Relaxed structures: Ba4HfRu3O12

In Ba4HfRu3O12, a fraction x of the Ru atoms was replaced by Sn. Every composition used one cell of 20 atoms with 3 of these sites, and the atoms and the lattice relaxed.

Ba4HfRu3O12 (R-3m), spin-polarized, relaxed in PBEsol (VASP):
{"group": "R-3m", "cell": {"a": 5.74, "c": 28.672}, "sites": [["Ba", "6c", 0, 0, 0.1286], ["Ba", "6c", 0, 0, 0.2865], ["Hf", "3a", 0, 0, 0], ["O", "18h", 0.0055, 0.5028, 0.2926], ["O", "18h", 0.0199, 0.51, 0.1231], ["Ru", "3b", 0, 0, 0.5], ["Ru", "6c", 0, 0, 0.4124]]}

Ba4HfSnRu2O12 (R-3m), spin-polarized, relaxed in PBEsol (VASP):
{"group": "R-3m", "cell": {"a": 5.786, "c": 29.38}, "sites": [["Ba", "6c", 0, 0, 0.1237], ["Ba", "6c", 0, 0, 0.2851], ["Hf", "3a", 0, 0, 0], ["O", "18h", 0.0029, 0.5015, 0.2936], ["O", "18h", 0.0209, 0.5105, 0.1201], ["Ru", "6c", 0, 0, 0.4083], ["Sn", "3b", 0, 0, 0.5]]}

Ba4HfSn2RuO12 (R-3m), spin-polarized, relaxed in PBEsol (VASP):
{"group": "R-3m", "cell": {"a": 5.866, "c": 29.494}, "sites": [["Ba", "6c", 0, 0, 0.133], ["Ba", "6c", 0, 0, 0.2825], ["Hf", "3a", 0, 0, 0], ["O", "18h", 0.0054, 0.5027, 0.7069], ["O", "18h", 0.0234, 0.5117, 0.1244], ["Ru", "3b", 0, 0, 0.5], ["Sn", "6c", 0, 0, 0.4084]]}

Ba4HfSn3O12 (R-3m), relaxed in PBEsol (VASP):
{"group": "R-3m", "cell": {"a": 5.901, "c": 29.83}, "sites": [["Ba", "6c", 0, 0, 0.1282], ["Ba", "6c", 0, 0, 0.2814], ["Hf", "3a", 0, 0, 0], ["O", "18h", 0.0073, 0.5036, 0.7067], ["O", "18h", 0.0203, 0.5102, 0.1222], ["Sn", "3b", 0, 0, 0.5], ["Sn", "6c", 0, 0, 0.4068]]}
